Relaxed structures from a DFT study of Be on Zn's site at the I1 stacking fault on (0001) in ZnO (P63mc)

They can include metastable forms and reference structures, such as a clean host or a free molecule. Learned potentials proposed many of the starting structures, and made any amorphous part.

A guest at one site (BeO108Zn107), relaxed in r2SCAN:
216
Lattice="9.7068 -5.6042 0 0 11.2085 0 -1.6178 0.934 23.4646" pbc="T T T"
O 3.235 0.02 1.91
O 1.635 2.792 1.911
O 4.836 2.792 1.911
O 4.853 -2.799 1.959
O 8.092 -2.804 1.959
O 0 0 1.961
O 6.471 0 1.961
O 8.086 2.8 1.959
O 0.002 5.602 1.959
O 3.235 5.603 1.961
O 6.468 5.602 1.959
O 1.618 8.409 1.959
Zn 6.471 -3.737 2.587
Zn 1.629 -0.926 2.572
Zn 4.841 -0.926 2.572
Zn 8.089 -0.935 2.588
Zn 0.012 1.874 2.572
Zn 3.235 1.867 2.596
Zn 6.458 1.874 2.572
Zn 1.619 4.656 2.572
Zn 4.852 4.655 2.572
Zn 8.089 4.67 2.588
Zn 0 7.472 2.587
Zn 3.235 7.472 2.588
O 6.471 -3.736 4.567
O 1.622 -0.931 4.555
O 4.848 -0.931 4.555
O 8.088 -0.934 4.568
O 0.005 1.87 4.555
O 3.236 1.868 4.567
O 6.466 1.871 4.555
O 1.618 4.665 4.555
O 4.852 4.664 4.555
O 8.089 4.67 4.568
O 0 7.472 4.567
O 3.235 7.472 4.568
Zn 4.853 -2.798 5.194
Zn 8.091 -2.804 5.193
Zn 0.002 0.001 5.189
Zn 3.235 -0.001 5.202
Zn 6.468 0.002 5.189
Zn 1.617 2.803 5.201
Zn 4.854 2.803 5.202
Zn 8.085 2.8 5.194
Zn 0.003 5.603 5.193
Zn 3.236 5.601 5.189
Zn 6.467 5.602 5.193
Zn 1.617 8.41 5.193
O 4.853 -2.8 7.175
O 8.089 -2.803 7.175
O 0 0 7.172
O 3.235 -0.001 7.18
O 6.469 0.001 7.171
O 1.618 2.802 7.178
O 4.854 2.802 7.18
O 8.087 2.801 7.175
O 0 5.604 7.175
O 3.236 5.604 7.172
O 6.469 5.604 7.175
O 1.617 8.408 7.174
Zn 4.855 -0.934 7.811
Zn 8.087 -0.933 7.806
Zn -0.002 1.867 7.807
Zn 3.235 1.868 7.811
Zn 6.472 1.866 7.811
Zn 1.618 4.672 7.807
Zn 4.853 4.672 7.811
Zn 8.088 4.67 7.806
Zn 0 7.473 7.807
Zn 3.235 7.473 7.806
Zn 6.47 7.472 7.807
Zn 1.616 10.274 7.811
O 1.617 -0.934 9.792
O 4.856 -0.935 9.792
O 8.088 -0.934 9.788
O -0.002 1.867 9.787
O 3.236 1.868 9.79
O 6.473 1.866 9.792
O 1.617 4.672 9.787
O 4.853 4.671 9.792
O 8.086 4.67 9.788
O 0 7.475 9.789
O 3.234 7.475 9.788
O 6.469 7.471 9.789
Zn 8.087 -2.803 10.42
Zn 3.237 -0.001 10.423
Zn 6.472 -0.001 10.431
Zn 1.617 2.803 10.418
Zn 4.855 2.801 10.423
Zn 8.089 2.803 10.426
Zn -0.001 5.606 10.42
Zn 3.234 5.607 10.422
Zn 6.471 5.604 10.429
Zn 1.618 8.407 10.429
Zn 4.853 8.406 10.426
Zn -0.003 11.208 10.422
O 4.853 -2.803 12.413
O 8.086 -2.805 12.406
O 3.238 -0.001 12.408
O 6.471 0 12.418
O 1.617 2.802 12.403
O 4.855 2.8 12.408
O 8.089 2.802 12.413
O 0 5.607 12.406
O 3.234 5.607 12.407
O 6.471 5.604 12.417
O 1.617 8.406 12.417
O -0.004 11.208 12.407
Zn 3.236 -1.866 13.048
Zn 6.472 -1.871 13.047
Zn 1.617 0.932 13.032
Zn 8.092 0.934 13.047
Zn -0.002 3.737 13.032
Zn 3.236 3.737 13.032
Zn 6.469 3.734 13.048
Zn 4.85 6.537 13.047
Zn -0.001 9.343 13.047
Zn 8.09 -4.669 13.051
Zn 4.851 0.935 13.051
Zn 1.617 6.536 13.05
O 8.093 -4.668 15.034
O 3.237 -1.862 15.03
O 6.475 -1.873 15.03
O 1.617 0.931 15.009
O 4.848 0.936 15.034
O 8.095 0.932 15.03
O -0.003 3.737 15.008
O 3.237 3.737 15.009
O 6.466 3.731 15.03
O 1.617 6.533 15.033
O 4.846 6.536 15.03
O -0.002 9.346 15.03
Zn 6.471 -0.001 15.649
Zn 1.617 2.802 15.629
Zn 6.47 5.604 15.649
Zn 1.617 8.406 15.649
Zn 4.853 -2.803 15.657
Zn 8.1 -2.797 15.669
Zn 0.01 0.007 15.669
Zn 3.225 0.007 15.669
Zn 4.841 2.807 15.669
Zn 8.089 2.802 15.657
Zn 0.001 5.591 15.669
Zn 3.234 5.591 15.669
O 4.853 -2.803 17.641
O 6.471 -0.001 17.629
O 1.618 2.802 17.591
O 8.089 2.802 17.641
O 6.471 5.604 17.629
O 1.618 8.406 17.629
O 8.116 -2.79 17.652
O 0.024 0.017 17.652
O 3.211 0.017 17.652
O 4.826 2.814 17.653
O 0.003 5.574 17.652
O 3.233 5.574 17.652
Zn 8.089 -4.671 18.251
Zn 3.232 -1.859 18.26
Zn 6.481 -1.871 18.26
Zn 4.853 0.934 18.251
Zn 8.096 0.926 18.26
Zn 1.618 0.983 18.322
Zn 0.042 3.711 18.322
Zn 3.193 3.711 18.322
Zn 6.461 3.733 18.26
Zn 1.618 6.537 18.251
Zn 4.847 6.53 18.26
Zn 0.003 9.349 18.26
O 6.515 -1.888 20.239
O 3.231 -1.821 20.239
O 4.86 0.929 20.224
O 8.128 0.905 20.239
O 6.427 3.716 20.239
O 1.618 6.545 20.224
O 4.815 6.509 20.239
O 8.082 6.534 20.225
O 0.005 9.387 20.239
O 1.618 1.186 20.313
O 0.218 3.609 20.313
O 3.017 3.609 20.313
Zn 4.854 -2.803 20.842
Zn 8.169 -2.806 20.847
Zn 0.038 0.07 20.847
Zn 3.198 0.07 20.847
Zn 4.774 2.799 20.847
Zn 8.089 2.801 20.842
Zn 0.042 5.536 20.847
Zn 3.194 5.536 20.847
Zn 6.478 -0.005 20.852
Be 1.618 2.802 20.871
Zn 6.464 5.599 20.852
Zn 1.618 8.414 20.852
O 1.618 2.801 22.564
O 4.854 -2.803 22.818
O 8.1 -2.806 22.82
O 0.003 0.01 22.82
O 3.233 0.01 22.82
O 6.475 -0.003 22.826
O 4.842 2.799 22.821
O 8.089 2.801 22.818
O 0.008 5.595 22.82
O 3.228 5.595 22.821
O 6.467 5.601 22.826
O 1.618 8.41 22.825
Zn 3.237 -1.858 23.443
Zn 6.48 -1.875 23.444
Zn 4.858 0.93 23.449
Zn 1.618 0.987 23.389
Zn 0.046 3.709 23.389
Zn 3.189 3.709 23.389
Zn 6.463 3.729 23.444
Zn -1.608 6.533 23.443
Zn 1.618 6.543 23.449
Zn 4.843 6.533 23.444
Zn 8.084 6.535 23.449
Zn -0.001 9.35 23.443

A guest at one site (BeO108Zn107), relaxed in r2SCAN:
216
Lattice="9.7068 -5.6042 0 0 11.2085 0 -1.6178 0.934 23.4646" pbc="T T T"
Be 0 0 0.011
O 0 0 1.705
O 4.849 -2.8 1.967
O 8.092 -2.813 1.962
O 3.224 0.002 1.962
O 6.471 0 1.96
O 1.614 2.791 1.962
O 4.857 2.804 1.967
O 8.097 2.81 1.962
O 0 5.599 1.967
O 3.235 5.604 1.96
O 6.482 5.607 1.962
O 1.61 8.414 1.962
Zn 1.571 -0.908 2.53
Zn 0 1.814 2.53
Zn 8.135 4.697 2.53
Zn 6.466 -3.734 2.591
Zn 4.845 -0.928 2.585
Zn 8.087 -0.945 2.585
Zn 3.24 1.871 2.59
Zn 6.481 1.872 2.585
Zn 1.619 4.659 2.585
Zn 4.862 4.677 2.585
Zn 0 7.466 2.59
Zn 3.225 7.476 2.585
O 1.601 -0.924 4.517
O 0 1.848 4.517
O 8.106 4.68 4.517
O 6.472 -3.737 4.567
O 4.851 -0.933 4.565
O 8.09 -0.937 4.565
O 3.235 1.868 4.567
O 6.474 1.87 4.565
O 1.617 4.667 4.565
O 4.856 4.671 4.565
O 0 7.473 4.567
O 3.233 7.474 4.565
Zn 4.853 -2.802 5.194
Zn 8.101 -2.81 5.178
Zn 0 0 5.202
Zn 3.223 -0.006 5.178
Zn 6.471 0 5.193
Zn 1.606 2.794 5.178
Zn 4.853 2.802 5.194
Zn 8.09 2.816 5.178
Zn 0 5.604 5.194
Zn 3.236 5.604 5.193
Zn 6.484 5.598 5.178
Zn 1.617 8.42 5.178
O 4.853 -2.802 7.174
O 8.094 -2.806 7.161
O 0 0 7.172
O 3.23 -0.003 7.161
O 6.471 0 7.173
O 1.613 2.798 7.161
O 4.853 2.802 7.174
O 8.089 2.808 7.161
O 0 5.604 7.174
O 3.235 5.604 7.173
O 6.476 5.601 7.161
O 1.617 8.412 7.161
Zn 6.474 -3.738 7.795
Zn 1.619 -0.935 7.809
Zn 4.85 -0.932 7.8
Zn 8.089 -0.938 7.8
Zn 0 1.869 7.808
Zn 3.233 1.866 7.796
Zn 6.474 1.87 7.8
Zn 1.618 4.666 7.8
Zn 4.856 4.672 7.8
Zn 8.088 4.669 7.808
Zn 0 7.475 7.796
Zn 3.232 7.473 7.8
O 6.472 -3.737 9.777
O 1.619 -0.935 9.786
O 4.853 -0.933 9.781
O 8.089 -0.935 9.781
O 0 1.867 9.785
O 3.235 1.866 9.778
O 6.472 1.869 9.781
O 1.617 4.669 9.781
O 4.854 4.67 9.781
O 8.09 4.67 9.785
O 0.001 7.474 9.778
O 3.234 7.472 9.781
Zn 4.853 -2.802 10.411
Zn 8.088 -2.802 10.416
Zn 0.001 -0.001 10.42
Zn 3.237 0 10.419
Zn 6.472 0.001 10.415
Zn 1.62 2.802 10.417
Zn 4.852 2.801 10.414
Zn 8.09 2.8 10.417
Zn 0 5.605 10.414
Zn 3.235 5.603 10.415
Zn 6.47 5.605 10.416
Zn 1.618 8.405 10.42
O 4.852 -2.802 12.398
O 8.088 -2.801 12.401
O 0.001 -0.001 12.404
O 3.237 -0.001 12.405
O 6.471 0.002 12.402
O 1.619 2.803 12.402
O 4.851 2.801 12.401
O 8.089 2.8 12.402
O -0.001 5.606 12.401
O 3.234 5.603 12.402
O 6.469 5.604 12.401
O 1.619 8.405 12.405
Zn 8.088 -4.67 13.031
Zn 3.236 -1.869 13.041
Zn 6.469 -1.867 13.033
Zn 1.619 0.935 13.036
Zn 4.854 0.934 13.039
Zn 8.089 0.933 13.041
Zn 0.001 3.737 13.033
Zn 3.236 3.736 13.041
Zn 6.471 3.734 13.033
Zn 1.617 6.537 13.039
Zn 4.851 6.54 13.033
Zn 0 9.338 13.036
O 8.088 -4.67 15.01
O 3.235 -1.868 15.024
O 6.467 -1.868 15.013
O 1.62 0.936 15.015
O 4.853 0.934 15.021
O 8.089 0.933 15.024
O 0.003 3.737 15.013
O 3.235 3.736 15.024
O 6.472 3.733 15.013
O 1.617 6.538 15.021
O 4.851 6.541 15.013
O -0.002 9.337 15.015
Zn 8.088 -2.8 15.637
Zn 0.001 -0.001 15.638
Zn 6.469 5.603 15.637
Zn 4.855 -2.803 15.657
Zn 3.234 0.002 15.653
Zn 6.47 -0.003 15.653
Zn 1.616 2.801 15.657
Zn 4.856 2.802 15.654
Zn 8.088 2.804 15.657
Zn 0 5.601 15.654
Zn 3.237 5.606 15.653
Zn 1.615 8.406 15.654
O 4.857 -2.805 17.64
O 8.088 -2.799 17.614
O 0.002 -0.002 17.615
O 3.231 0.005 17.636
O 6.469 -0.007 17.635
O 1.613 2.8 17.64
O 4.859 2.804 17.636
O 8.088 2.807 17.64
O 0.001 5.598 17.636
O 3.24 5.609 17.635
O 6.468 5.603 17.614
O 1.611 8.408 17.636
Zn 8.088 -4.67 18.234
Zn 3.235 -1.868 18.255
Zn 6.481 -1.875 18.275
Zn 1.606 0.929 18.274
Zn 4.853 0.934 18.263
Zn 8.088 0.933 18.255
Zn -0.011 3.729 18.275
Zn 3.235 3.736 18.255
Zn 6.472 3.749 18.275
Zn 1.617 6.538 18.263
Zn 4.864 6.533 18.275
Zn -0.002 9.353 18.274
O 8.088 -4.67 20.196
O 3.235 -1.869 20.235
O 4.853 0.934 20.246
O 8.088 0.934 20.235
O 3.235 3.736 20.235
O 1.617 6.538 20.247
O 6.495 -1.885 20.258
O 1.59 0.921 20.258
O -0.025 3.719 20.258
O 6.473 3.765 20.258
O 4.88 6.525 20.258
O -0.003 9.37 20.258
Zn 8.088 -2.852 20.927
Zn 4.853 -2.803 20.857
Zn -0.043 0.024 20.927
Zn 3.225 0.002 20.866
Zn 6.474 -0.01 20.866
Zn 1.617 2.802 20.857
Zn 4.859 2.809 20.866
Zn 8.088 2.802 20.857
Zn -0.004 5.595 20.866
Zn 3.245 5.606 20.866
Zn 6.513 5.629 20.928
Zn 1.611 8.413 20.866
O 4.846 -2.799 22.83
O 3.191 0.019 22.844
O 6.476 -0.048 22.845
O 1.624 2.806 22.83
O 4.892 2.83 22.844
O 8.089 2.794 22.83
O -0.005 5.556 22.844
O 3.279 5.623 22.845
O 1.578 8.434 22.844
O 8.089 -3.055 22.919
O -0.219 0.126 22.918
O 6.689 5.73 22.919
Zn 4.853 0.934 23.448
Zn 1.617 6.538 23.448
Zn 3.228 -1.864 23.458
Zn 6.508 -1.939 23.453
Zn 1.538 0.936 23.453
Zn -0.038 3.665 23.453
Zn 3.243 3.74 23.458
Zn 6.513 3.804 23.453
Zn -1.618 6.529 23.458
Zn 4.933 6.541 23.453
Zn -0.043 9.408 23.453
